Relaxed structures from a DFT study of the aqueous cleavage of the Si-Si bond of SiH3-SiH3 (a cluster model of silicon) by NH3; 3 further explicit waters

They can include metastable forms and fragments. Learned potentials proposed many of the starting structures.

The reactants' complex (15 H, 1 N, 3 O and 2 Si atoms, singlet), relaxed in B3LYP-D4 in a continuum of water:
21
pbc="F F F"
Si -1.56 -1.334 0.325
Si -1.834 0.992 0.484
N 1.536 -0.125 2.457
O 1.108 1.152 -1.827
O 2.293 -0.609 -0.127
O -0.944 0.085 -3.333
H -2.826 -1.954 -0.152
H -1.24 -1.901 1.662
H -0.473 -1.699 -0.616
H -2.917 1.292 1.459
H -0.59 1.652 0.951
H -2.219 1.567 -0.831
H 2.328 -0.14 3.104
H 0.855 -0.8 2.813
H 2.002 -0.451 0.828
H -0.214 0.459 -2.783
H 1.103 0.798 2.542
H 1.545 0.509 -1.208
H 1.967 -1.495 -0.345
H -1.742 0.526 -3.008
H 1.822 1.476 -2.397

The products' complex (15 H, 1 N, 3 O and 2 Si atoms, singlet), relaxed in B3LYP-D4 in a continuum of water:
21
pbc="F F F"
Si 1.105 -0.472 0.226
Si -1.137 2.208 -2.006
N 1.99 -0.63 -1.706
O -0.469 -2.757 2.977
O -2.388 0.186 1.759
O 0.297 -0.397 1.804
H 2.402 -1.015 0.703
H 0.077 -1.382 -0.326
H 1.047 0.98 -0.081
H 0.059 3.076 -1.88
H -2.103 2.834 -2.944
H -0.736 0.88 -2.529
H 2.25 -1.595 -1.933
H 1.355 -0.313 -2.445
H 2.842 -0.067 -1.787
H -1.779 2.047 -0.679
H -0.196 -1.905 2.557
H -2.495 0.899 1.112
H -1.437 -2.745 2.944
H -1.416 0.006 1.768
H 0.733 0.162 2.466

An intermediate (15 H, 1 N, 3 O and 2 Si atoms, singlet), relaxed in B3LYP-D4 in a continuum of water:
21
pbc="F F F"
Si -1.411 1.266 1.298
Si -2.209 -1.932 -0.996
N 0.135 1.639 0.401
O 0.414 -0.104 -1.772
O 2.451 0.672 1.635
O 2.644 -1.063 -0.47
H -2.518 1.572 0.376
H -1.329 -0.157 1.664
H -1.401 2.153 2.478
H -3.446 -1.257 -0.408
H -2.944 -2.878 -1.946
H -1.992 -2.936 0.135
H 0.211 1.095 -0.498
H 0.229 2.635 0.163
H 0.99 1.367 0.956
H -0.406 -0.692 -1.626
H 0.387 0.163 -2.705
H 2.272 0.162 2.44
H 2.598 -0.004 0.925
H 3.434 -0.95 -1.021
H 1.891 -0.751 -1.029
